Relaxed crystal structures

Ca3GaAs3 (Pnma), relaxed in HSE06:
{"group": "Pnma", "cell": {"a": 12.237, "b": 4.201, "c": 13.457}, "sites": [["Ca", "4c", 0.0639, 0.25, 0.1085], ["Ca", "4c", 0.2725, 0.25, 0.285], ["Ca", "4c", 0.3522, 0.25, 0.9997], ["Ga", "4c", 0.0628, 0.25, 0.7025], ["As", "4c", 0.0413, 0.25, 0.3504], ["As", "4c", 0.1064, 0.25, 0.8862], ["As", "4c", 0.2488, 0.25, 0.6229]]}

Cs6GaSb3 (P21/m), relaxed in HSE06:
{"group": "P2_1/m", "cell": {"a": 11.086, "b": 6.548, "c": 12.873, "beta": 101.22}, "sites": [["Cs", "2e", 0.0414, 0.25, 0.0776], ["Cs", "2e", 0.0587, 0.25, 0.4539], ["Cs", "2e", 0.3633, 0.25, 0.9778], ["Cs", "2e", 0.3751, 0.25, 0.3229], ["Cs", "2e", 0.4119, 0.25, 0.6319], ["Cs", "2e", 0.7559, 0.25, 0.2249], ["Ga", "2e", 0.8225, 0.25, 0.7208], ["Sb", "2e", 0.0637, 0.25, 0.7688], ["Sb", "2e", 0.689, 0.25, 0.8742], ["Sb", "2e", 0.7145, 0.25, 0.5186]]}

NdGaSb2 (I-42d), relaxed in HSE06:
{"group": "I-42d", "cell": {"a": 4.332, "c": 45.263}, "sites": [["Nd", "8c", 0, 0, 0.1935], ["Ga", "8d", 0.158, 0.25, 0.125], ["Sb", "4a", 0, 0, 0], ["Sb", "4b", 0, 0, 0.5], ["Sb", "8c", 0, 0, 0.3301]]}

Ca5Ga2As6 (Pbam), relaxed in HSE06:
{"group": "Pbam", "cell": {"a": 11.401, "b": 13.192, "c": 4.154}, "sites": [["Ca", "2a", 0, 0, 0], ["Ca", "4g", 0.0895, 0.2517, 0], ["Ca", "4g", 0.1756, 0.5136, 0], ["Ga", "4h", 0.1716, 0.7122, 0.5], ["As", "4g", 0.1606, 0.8182, 0], ["As", "4h", 0.0195, 0.4073, 0.5], ["As", "4h", 0.1567, 0.0978, 0.5]]}

Sr3Ga2As4 (C2/c), relaxed in HSE06:
{"group": "C2/c", "cell": {"a": 13.571, "b": 10.53, "c": 6.844, "beta": 90.19}, "sites": [["Sr", "4e", 0, 0.0996, 0.25], ["Sr", "8f", 0.1237, 0.3726, 0.9652], ["Ga", "8f", 0.204, 0.1206, 0.5836], ["As", "8f", 0.1174, 0.3241, 0.4775], ["As", "8f", 0.1564, 0.0843, 0.9279]]}
